Relaxed structures from a DFT study of the Si vacancy at the Si core of the Frank partial of vacancy type in SiC (P63mc)

They can include metastable forms and reference structures, such as a clean host or a free molecule. Learned potentials proposed many of the starting structures, and made any amorphous part.

The defect in the dipole's cell (C360Si359, charge -1, net moment 1 μB), relaxed in r2SCAN:
719
Lattice="15.9459 -19.0004 0.0069 16.0182 19.0004 0.1043 0 0 12.3107" pbc="T T T"
Si 21.266 -10.887 0.047
C 15.933 -9.075 0.036
Si 14.175 -8.366 0.03
Si 19.469 -8.443 0.05
C 21.251 -8.999 0.054
Si 24.799 -8.038 0.07
C 19.469 -6.559 0.067
C 14.188 -6.487 0.051
C 24.799 -6.169 0.074
Si 15.972 -5.933 0.065
Si 21.223 -5.882 0.075
C 16.015 -4.063 0.093
C 21.222 -4.026 0.093
C 10.703 -3.706 0.064
Si 17.776 -3.444 0.096
Si 22.956 -3.357 0.11
Si 12.54 -3.336 0.094
C 17.845 -1.571 0.123
Si 16.113 -0.937 0.135
Si 21.282 -0.94 0.131
C 21.216 0.896 0.109
Si 19.509 1.542 0.121
C 8.99 2.867 0.118
C 24.708 3.112 0.142
C 14.294 3.41 0.145
C 19.492 3.414 0.114
Si 10.734 3.748 0.147
Si 21.259 3.973 0.104
Si 16.034 4.054 0.128
C 10.691 5.607 0.112
Si 7.121 5.747 0.068
C 21.281 5.837 0.094
C 16.013 5.927 0.109
Si 12.46 6.376 0.112
Si 17.776 6.564 0.101
C 7.13 7.655 0.067
C 12.47 8.254 0.095
C 17.771 8.456 0.088
Si 10.662 8.687 0.087
Si 15.995 9.074 0.088
C 10.665 10.569 0.071
C 12.681 -1.51 0.169
C 23.04 -1.505 0.166
Si 10.973 -0.868 0.223
C 16.12 0.929 0.151
Si 14.385 1.55 0.182
C 11.04 0.92 0.281
Si 9.22 1.026 0.393
Si 24.296 1.339 0.377
Si 6.359 0.229 1.227
C 7.996 -3.32 1.411
Si 4.461 -2.309 1.427
C 4.502 -0.36 1.355
Si 0.794 0.321 1.442
C 16.791 -16.756 1.486
C 18.623 -14.203 1.529
C 13.237 -14.04 1.52
Si 15.034 -13.493 1.527
C 9.734 -11.096 1.533
Si 13.285 -10.825 1.547
C 7.945 -8.388 1.512
Si 11.513 -8.144 1.547
C 6.165 -5.679 1.484
Si 7.968 -5.227 1.469
C 2.636 -2.908 1.457
C 6.354 2.285 1.483
Si 2.669 2.874 1.48
Si 20.409 -13.521 1.553
C 15.043 -11.572 1.551
C 20.404 -11.591 1.578
Si 18.608 -11.001 1.567
C 18.596 -9.102 1.584
C 13.264 -8.93 1.561
C 23.926 -8.75 1.607
Si 16.826 -8.461 1.58
Si 22.117 -8.313 1.6
C 16.835 -6.572 1.6
C 22.113 -6.449 1.612
C 11.515 -6.262 1.56
Si 18.6 -5.945 1.609
Si 13.333 -5.832 1.591
Si 23.865 -5.729 1.619
C 18.627 -4.073 1.631
C 13.387 -3.982 1.63
C 23.838 -3.919 1.63
Si 15.169 -3.419 1.636
Si 20.375 -3.417 1.636
Si 9.813 -3.011 1.606
Si 25.48 -2.978 1.614
C 29.107 -2.931 1.585
Si 24.191 -1.126 1.633
C 30.893 -0.309 1.561
C 25.308 0.409 1.63
Si 27.209 0.522 1.555
Si 22.169 1.516 1.598
C 27.376 2.512 1.608
Si 29.196 3.019 1.605
Si 8.039 3.309 1.631
C 8.033 5.22 1.618
C 23.936 5.657 1.646
C 18.644 5.924 1.642
Si 25.762 6.001 1.629
Si 9.78 6.1 1.644
Si 15.129 6.534 1.647
Si 20.421 6.498 1.635
C 9.801 7.984 1.629
Si 7.985 8.374 1.609
C 15.125 8.42 1.631
C 20.42 8.383 1.624
Si 23.996 8.721 1.626
Si 13.331 8.942 1.63
Si 18.659 9.069 1.624
C 13.318 10.841 1.613
C 18.644 10.969 1.611
Si 11.51 11.308 1.607
Si 22.203 11.41 1.61
Si 16.862 11.627 1.61
C 11.491 13.23 1.597
C 16.847 13.548 1.594
Si 13.219 14.092 1.594
Si 18.642 14.168 1.586
Si 14.973 16.754 1.572
C 15.259 -1.555 1.673
C 20.445 -1.557 1.668
Si 13.537 -0.915 1.705
Si 18.701 -0.942 1.665
C 13.563 0.927 1.733
C 18.691 0.923 1.676
Si 16.956 1.56 1.688
C 11.68 3.323 1.696
C 16.896 3.436 1.669
C 22.09 3.37 1.651
Si 23.881 3.814 1.659
Si 13.411 3.99 1.682
Si 18.646 4.048 1.656
C 13.374 5.841 1.654
C 9.944 -1.178 1.792
Si 11.825 1.508 1.793
C 8.761 -0.068 2.043
C 7.284 -0.562 2.613
Si 7.18 -2.513 2.905
Si 3.573 0.303 2.925
C 14.051 -16.696 3.036
Si 15.878 -16.103 3.035
C 8.83 -5.95 3.026
Si 5.313 -4.952 3.015
C 5.348 -3.007 2.975
C 1.732 -0.329 2.966
C 3.593 2.235 3.009
Si 5.408 2.906 3.032
C 15.918 -14.175 3.062
Si 17.715 -13.56 3.072
Si 12.386 -13.305 3.067
C 17.719 -11.641 3.099
C 12.384 -11.385 3.083
Si 15.942 -10.974 3.095
Si 21.266 -10.889 3.126
Si 10.638 -10.566 3.073
C 15.933 -9.077 3.112
C 21.251 -9.003 3.133
C 10.601 -8.673 3.078
Si 14.175 -8.368 3.105
Si 19.471 -8.441 3.128
Si 8.846 -7.851 3.051
C 19.474 -6.554 3.145
C 14.188 -6.489 3.126
Si 15.973 -5.933 3.141
Si 10.656 -5.571 3.098
C 10.702 -3.707 3.142
Si 28.168 -2.334 3.134
C 28.089 -0.278 3.118
Si 29.978 0.35 3.118
C 5.388 4.87 3.084
Si 7.121 5.747 3.145
C 7.13 7.654 3.146
Si 14.177 11.549 3.147
Si 19.54 11.58 3.147
C 14.151 13.484 3.131
C 19.531 13.501 3.128
Si 15.932 14.182 3.128
C 15.911 16.11 3.109
Si 17.733 16.746 3.096
Si 24.802 -8.047 3.151
C 24.804 -6.183 3.154
Si 21.23 -5.876 3.151
Si 26.519 -5.259 3.152
C 16.015 -4.063 3.169
C 21.241 -4.012 3.165
Si 17.775 -3.443 3.171
Si 12.539 -3.336 3.172
Si 22.985 -3.335 3.164
C 26.485 -3.329 3.151
C 17.84 -1.571 3.194
C 12.68 -1.51 3.247
C 23.145 -1.437 3.178
Si 16.111 -0.937 3.211
Si 21.352 -0.919 3.184
C 16.118 0.928 3.229
C 21.332 0.916 3.197
Si 24.598 1.219 3.205
Si 19.567 1.546 3.204
C 8.99 2.867 3.195
C 24.705 3.069 3.183
Si 26.562 3.312 3.168
C 14.295 3.41 3.224
C 19.495 3.416 3.196
Si 10.734 3.748 3.224
Si 21.252 3.986 3.191
Si 16.036 4.054 3.208
C 26.604 5.243 3.165
C 10.691 5.606 3.19
C 21.279 5.849 3.178
C 16.014 5.927 3.188
Si 23.076 6.339 3.174
Si 12.461 6.375 3.19
Si 17.777 6.564 3.181
C 23.076 8.211 3.166
C 12.472 8.252 3.173
C 17.772 8.457 3.167
Si 10.665 8.684 3.166
Si 21.323 8.95 3.163
Si 15.996 9.073 3.167
C 10.668 10.565 3.151
C 21.303 10.842 3.151
C 15.977 10.975 3.151
Si 10.972 -0.868 3.301
Si 14.385 1.55 3.26
C 11.039 0.92 3.358
Si 9.22 1.026 3.47
Si 6.357 0.228 4.303
C 4.5 -0.36 4.43
Si 7.968 -5.227 4.547
C 7.996 -3.32 4.488
C 2.634 -2.907 4.532
Si 4.46 -2.309 4.503
Si 0.81 0.32 4.519
C 16.792 -16.756 4.566
C 18.624 -14.203 4.606
C 13.238 -14.04 4.602
Si 15.033 -13.493 4.608
Si 20.409 -13.521 4.631
C 15.044 -11.571 4.629
C 9.73 -11.084 4.605
Si 18.608 -11.001 4.644
Si 13.286 -10.823 4.625
C 13.264 -8.928 4.637
C 7.944 -8.386 4.591
Si 11.512 -8.145 4.624
C 11.514 -6.263 4.637
C 6.164 -5.678 4.562
C 30.937 -0.314 4.638
C 6.354 2.285 4.56
Si 2.668 2.875 4.559
C 20.404 -11.591 4.656
C 18.596 -9.102 4.66
C 23.926 -8.75 4.688
Si 16.826 -8.46 4.655
Si 22.117 -8.313 4.677
C 16.836 -6.571 4.676
C 22.114 -6.448 4.688
Si 18.601 -5.944 4.685
Si 13.332 -5.832 4.667
Si 23.866 -5.726 4.689
C 18.629 -4.072 4.703
C 13.386 -3.983 4.706
C 23.84 -3.916 4.694
Si 15.168 -3.42 4.712
Si 20.378 -3.415 4.7
Si 9.812 -3.011 4.684
Si 25.485 -2.976 4.696
C 29.131 -2.971 4.657
C 15.257 -1.556 4.748
C 20.453 -1.554 4.703
Si 24.201 -1.119 4.724
Si 18.707 -0.943 4.722
Si 27.239 0.52 4.728
C 18.704 0.923 4.741
C 27.38 2.513 4.705
Si 29.195 3.016 4.695
Si 8.039 3.309 4.709
C 16.9 3.435 4.748
C 22.098 3.362 4.724
Si 23.886 3.815 4.711
Si 18.651 4.046 4.738
C 8.033 5.22 4.696
C 23.936 5.659 4.7
C 13.374 5.841 4.732
C 18.646 5.923 4.723
Si 25.76 6.017 4.706
Si 9.78 6.1 4.721
Si 15.129 6.534 4.725
Si 20.424 6.496 4.72
C 9.801 7.984 4.707
Si 7.985 8.374 4.688
C 15.125 8.42 4.709
C 20.421 8.382 4.706
Si 23.996 8.723 4.705
Si 13.331 8.943 4.708
Si 18.66 9.069 4.704
C 13.32 10.842 4.691
C 18.644 10.969 4.689
Si 11.51 11.307 4.692
Si 22.203 11.411 4.688
Si 16.861 11.627 4.687
C 11.494 13.226 4.689
C 16.845 13.548 4.67
Si 13.228 14.076 4.67
Si 18.641 14.168 4.663
Si 14.987 16.746 4.65
Si 13.536 -0.915 4.782
C 25.341 0.403 4.752
C 13.561 0.927 4.81
Si 22.21 1.507 4.79
Si 16.963 1.559 4.758
C 11.679 3.323 4.774
Si 13.411 3.99 4.76
C 9.944 -1.178 4.87
Si 11.824 1.508 4.871
C 8.76 -0.068 5.12
C 7.282 -0.562 5.69
Si 7.179 -2.512 5.982
C 28.261 -0.431 6.025
C 1.743 -0.328 6.045
Si 3.577 0.303 6.004
C 14.047 -16.703 6.12
Si 15.872 -16.103 6.116
C 15.922 -14.174 6.139
Si 17.715 -13.56 6.148
Si 12.384 -13.294 6.149
Si 10.639 -10.565 6.15
Si 8.847 -7.85 6.13
C 8.829 -5.95 6.105
Si 5.313 -4.951 6.093
C 5.347 -3.007 6.053
Si 24.379 1.338 6.051
C 3.596 2.236 6.087
Si 5.409 2.907 6.109
C 17.721 -11.64 6.176
C 12.388 -11.373 6.161
Si 15.945 -10.969 6.171
Si 21.266 -10.887 6.204
C 15.934 -9.073 6.187
C 21.252 -8.999 6.212
C 10.6 -8.672 6.157
Si 14.175 -8.365 6.181
Si 19.469 -8.442 6.205
Si 24.8 -8.037 6.231
C 19.471 -6.557 6.222
C 14.188 -6.487 6.203
C 24.801 -6.168 6.232
Si 15.973 -5.933 6.217
Si 21.225 -5.88 6.226
Si 10.656 -5.572 6.176
Si 26.515 -5.24 6.239
C 16.015 -4.063 6.245
C 21.228 -4.022 6.237
C 10.702 -3.707 6.22
Si 17.777 -3.445 6.245
Si 12.54 -3.336 6.249
Si 22.965 -3.35 6.221
C 26.481 -3.299 6.242
Si 28.197 -2.363 6.202
C 23.061 -1.492 6.2
Si 21.299 -0.939 6.241
Si 30.012 0.341 6.198
C 24.712 3.126 6.225
C 5.389 4.871 6.162
C 26.597 5.286 6.225
Si 7.121 5.747 6.223
C 7.13 7.655 6.224
C 23.08 8.197 6.245
C 17.772 8.456 6.245
Si 10.663 8.687 6.245
Si 21.326 8.946 6.242
Si 15.996 9.074 6.245
C 10.665 10.569 6.232
C 21.305 10.84 6.229
C 15.978 10.975 6.23
Si 14.179 11.549 6.228
Si 19.541 11.579 6.225
C 14.154 13.483 6.214
C 19.53 13.501 6.206
Si 15.935 14.181 6.208
C 15.917 16.107 6.191
Si 17.738 16.747 6.175
C 17.845 -1.571 6.26
C 12.68 -1.51 6.324
Si 16.114 -0.938 6.283
C 16.121 0.928 6.3
C 21.26 0.896 6.295
Si 19.536 1.54 6.289
Si 14.386 1.55 6.334
C 8.99 2.867 6.273
Si 26.564 3.343 6.269
C 14.294 3.41 6.301
C 19.503 3.412 6.279
Si 10.734 3.748 6.302
Si 21.273 3.964 6.275
Si 16.035 4.054 6.285
C 10.691 5.607 6.268
C 21.286 5.832 6.263
C 16.013 5.927 6.266
Si 23.086 6.316 6.254
Si 12.46 6.377 6.267
Si 17.777 6.563 6.259
C 12.47 8.255 6.25
Si 10.972 -0.869 6.378
C 11.038 0.92 6.435
Si 9.219 1.026 6.548
Si 6.358 0.229 7.383
C 4.502 -0.359 7.51
C 16.798 -16.754 7.642
C 6.164 -5.678 7.639
Si 7.968 -5.226 7.625
C 7.996 -3.319 7.566
C 2.635 -2.907 7.612
Si 4.461 -2.308 7.582
Si 0.821 0.321 7.598
C 6.354 2.285 7.638
Si 2.671 2.877 7.635
C 18.626 -14.201 7.683
C 13.259 -14.012 7.677
Si 15.038 -13.48 7.682
Si 20.41 -13.519 7.708
C 15.054 -11.559 7.706
C 20.405 -11.589 7.734
C 9.728 -11.083 7.686
Si 18.608 -11.001 7.721
Si 13.293 -10.815 7.7
C 18.595 -9.103 7.737
C 13.266 -8.922 7.714
Si 16.825 -8.461 7.733
C 7.943 -8.387 7.669
Si 11.512 -8.145 7.702
C 11.514 -6.262 7.715
Si 13.332 -5.832 7.745
C 29.134 -2.963 7.749
C 30.958 -0.315 7.719
Si 18.642 14.169 7.742
Si 14.993 16.746 7.732
C 23.926 -8.744 7.766
Si 22.12 -8.303 7.754
C 16.833 -6.573 7.754
C 22.119 -6.433 7.765
Si 18.597 -5.948 7.762
Si 23.873 -5.691 7.765
C 18.622 -4.077 7.781
C 13.387 -3.983 7.784
C 23.848 -3.864 7.77
Si 15.17 -3.42 7.789
Si 20.369 -3.428 7.778
Si 9.813 -3.011 7.762
Si 25.472 -2.846 7.771
C 15.262 -1.556 7.824
C 20.431 -1.569 7.782
Si 23.93 -1.069 7.794
Si 18.692 -0.948 7.801
C 24.007 0.752 7.806
C 18.678 0.917 7.822
Si 22.177 1.434 7.832
Si 16.949 1.558 7.838
C 27.347 2.729 7.784
Si 29.141 3.018 7.765
Si 8.04 3.31 7.787
C 22.133 3.297 7.811
C 16.898 3.435 7.825
Si 23.923 3.763 7.807
Si 13.41 3.991 7.837
Si 18.65 4.046 7.813
C 8.033 5.22 7.774
C 23.943 5.627 7.792
C 13.373 5.842 7.809
C 18.646 5.922 7.8
Si 25.763 6.02 7.781
Si 9.779 6.101 7.799
Si 15.128 6.535 7.802
Si 20.426 6.49 7.796
C 9.8 7.985 7.785
Si 7.984 8.377 7.766
C 15.123 8.422 7.786
C 20.422 8.378 7.783
Si 23.996 8.721 7.783
Si 13.329 8.945 7.786
Si 18.661 9.068 7.781
C 13.318 10.845 7.77
C 18.645 10.968 7.767
Si 11.508 11.315 7.771
Si 22.203 11.411 7.766
Si 16.862 11.627 7.765
C 11.492 13.238 7.77
C 16.847 13.548 7.75
Si 13.23 14.082 7.755
C 9.945 -1.178 7.947
Si 13.539 -0.915 7.858
C 13.561 0.927 7.885
Si 11.824 1.508 7.947
C 11.679 3.323 7.851
C 8.762 -0.068 8.198
C 7.284 -0.561 8.769
C 5.348 -3.006 9.131
Si 7.18 -2.512 9.06
C 1.742 -0.327 9.13
Si 3.577 0.304 9.085
C 14.056 -16.695 9.185
Si 15.877 -16.097 9.184
C 15.925 -14.169 9.216
Si 17.718 -13.558 9.226
Si 12.397 -13.273 9.213
C 12.396 -11.36 9.237
Si 15.947 -10.967 9.249
Si 10.638 -10.566 9.231
C 10.6 -8.672 9.236
Si 8.846 -7.851 9.207
C 8.83 -5.95 9.182
Si 5.313 -4.951 9.171
C 3.596 2.237 9.165
Si 5.409 2.908 9.187
C 5.389 4.871 9.239
C 17.722 -11.638 9.255
Si 21.266 -10.884 9.281
C 15.934 -9.072 9.268
C 21.252 -8.995 9.288
Si 14.175 -8.365 9.261
Si 19.467 -8.444 9.283
Si 24.798 -8.027 9.306
C 19.466 -6.562 9.3
C 14.187 -6.487 9.282
C 24.797 -6.151 9.309
Si 15.972 -5.934 9.296
Si 21.219 -5.886 9.306
Si 10.657 -5.571 9.254
Si 26.506 -5.215 9.309
C 16.014 -4.064 9.324
C 21.213 -4.037 9.319
C 10.703 -3.706 9.297
Si 17.775 -3.447 9.325
Si 22.944 -3.372 9.317
Si 12.541 -3.336 9.327
C 26.464 -3.251 9.311
Si 28.205 -2.347 9.294
C 17.844 -1.574 9.346
C 22.986 -1.549 9.331
Si 21.261 -0.964 9.337
Si 30.043 0.349 9.255
C 21.268 0.879 9.347
Si 26.59 3.428 9.278
Si 21.278 3.95 9.344
C 26.609 5.332 9.335
C 10.691 5.607 9.345
Si 7.121 5.748 9.301
C 21.288 5.822 9.332
C 16.012 5.928 9.343
Si 23.087 6.311 9.329
Si 12.459 6.378 9.345
Si 17.775 6.564 9.335
C 7.13 7.656 9.301
C 23.08 8.194 9.322
C 12.468 8.257 9.328
C 17.771 8.456 9.321
Si 10.66 8.689 9.321
Si 21.327 8.946 9.318
Si 15.995 9.074 9.322
C 10.662 10.573 9.307
C 21.306 10.839 9.306
C 15.978 10.975 9.308
Si 14.179 11.551 9.307
Si 19.541 11.579 9.303
C 14.156 13.485 9.296
C 19.531 13.501 9.284
Si 15.936 14.182 9.288
C 15.918 16.109 9.274
Si 17.738 16.748 9.256
C 12.683 -1.51 9.402
Si 16.112 -0.938 9.363
C 28.314 -0.413 9.389
C 16.11 0.927 9.379
Si 14.38 1.55 9.413
Si 19.531 1.537 9.353
C 8.99 2.867 9.35
C 24.763 3.113 9.362
C 14.292 3.41 9.378
C 19.504 3.408 9.35
Si 10.734 3.748 9.38
Si 16.033 4.055 9.361
Si 10.974 -0.869 9.456
C 11.04 0.92 9.513
Si 24.889 1.265 9.452
Si 9.221 1.026 9.626
Si 6.358 0.229 10.461
Si 27.205 0.643 10.495
C 7.996 -3.319 10.644
C 4.502 -0.359 10.589
C 16.795 -16.753 10.718
C 13.248 -14.022 10.75
C 7.943 -8.387 10.746
C 6.164 -5.678 10.717
Si 7.968 -5.226 10.702
C 2.635 -2.907 10.691
Si 4.461 -2.308 10.661
Si 0.815 0.323 10.685
C 6.354 2.285 10.716
Si 2.67 2.877 10.713
C 18.626 -14.201 10.762
Si 15.04 -13.483 10.757
Si 20.41 -13.519 10.786
C 15.049 -11.564 10.784
C 20.405 -11.589 10.811
C 9.727 -11.083 10.773
Si 18.608 -11.001 10.8
Si 13.291 -10.816 10.78
C 18.595 -9.103 10.817
C 13.266 -8.924 10.796
C 23.926 -8.744 10.84
Si 16.825 -8.461 10.813
Si 22.12 -8.303 10.833
Si 11.513 -8.145 10.78
C 16.832 -6.573 10.833
C 22.118 -6.433 10.845
C 11.514 -6.262 10.793
Si 18.596 -5.948 10.841
Si 13.333 -5.832 10.824
Si 9.813 -3.011 10.839
C 29.129 -2.963 10.838
C 30.944 -0.31 10.812
C 27.39 2.586 10.819
Si 29.208 3.039 10.831
Si 7.984 8.377 10.842
C 13.317 10.846 10.848
C 18.645 10.968 10.844
Si 11.508 11.315 10.841
Si 22.203 11.411 10.843
Si 16.862 11.627 10.843
C 11.491 13.238 10.832
C 16.847 13.548 10.829
Si 13.228 14.083 10.836
Si 18.643 14.168 10.82
Si 14.987 16.75 10.813
Si 23.872 -5.691 10.852
C 18.621 -4.077 10.862
C 13.388 -3.982 10.863
C 23.841 -3.862 10.864
Si 15.17 -3.42 10.869
Si 20.368 -3.428 10.865
Si 25.458 -2.841 10.851
C 15.263 -1.555 10.906
C 20.428 -1.569 10.891
Si 23.891 -1.062 10.888
Si 13.539 -0.915 10.938
Si 18.689 -0.947 10.891
C 18.674 0.919 10.891
Si 22.115 1.441 10.888
Si 16.945 1.558 10.91
Si 8.04 3.309 10.864
C 11.679 3.323 10.929
C 22.117 3.304 10.886
C 16.895 3.435 10.899
Si 23.908 3.773 10.883
Si 13.41 3.991 10.914
Si 18.646 4.047 10.886
C 8.033 5.22 10.851
C 23.936 5.633 10.874
C 13.373 5.842 10.887
C 18.645 5.923 10.874
Si 25.757 6.021 10.866
Si 9.779 6.1 10.877
Si 15.128 6.535 10.88
Si 20.424 6.492 10.866
C 9.799 7.985 10.862
C 15.123 8.422 10.864
C 20.422 8.378 10.856
Si 23.995 8.722 10.861
Si 13.329 8.945 10.864
Si 18.66 9.068 10.857
C 9.946 -1.178 11.025
C 23.874 0.761 10.959
C 13.562 0.927 10.966
Si 11.824 1.508 11.027
C 8.762 -0.068 11.276
C 7.284 -0.562 11.846
Si 7.18 -2.512 12.138
Si 5.314 -4.952 12.249
C 5.348 -3.007 12.209
C 1.738 -0.328 12.209
Si 3.576 0.303 12.164
C 3.594 2.236 12.243
C 14.052 -16.689 12.263
Si 15.881 -16.1 12.264
C 15.921 -14.173 12.294
Si 17.717 -13.559 12.305
Si 12.386 -13.298 12.293
C 17.72 -11.64 12.333
C 12.386 -11.38 12.314
Si 15.944 -10.972 12.328
Si 10.638 -10.564 12.309
C 10.601 -8.672 12.315
Si 8.847 -7.85 12.284
C 8.83 -5.95 12.259
Si 10.657 -5.571 12.331
Si 28.152 -2.316 12.348
C 28.029 -0.263 12.28
Si 29.959 0.36 12.32
Si 5.408 2.907 12.265
C 5.389 4.871 12.317
Si 17.736 16.747 12.334
Si 26.51 -5.239 12.373
C 26.466 -3.297 12.368
Si 26.553 3.319 12.388
C 26.606 5.25 12.397
Si 23.081 6.32 12.406
C 23.078 8.199 12.4
Si 21.324 8.947 12.395
C 21.305 10.84 12.383
C 15.977 10.975 12.385
Si 14.178 11.55 12.385
Si 19.541 11.579 12.38
C 14.153 13.485 12.374
C 19.531 13.5 12.362
Si 15.934 14.182 12.366
C 15.914 16.11 12.352
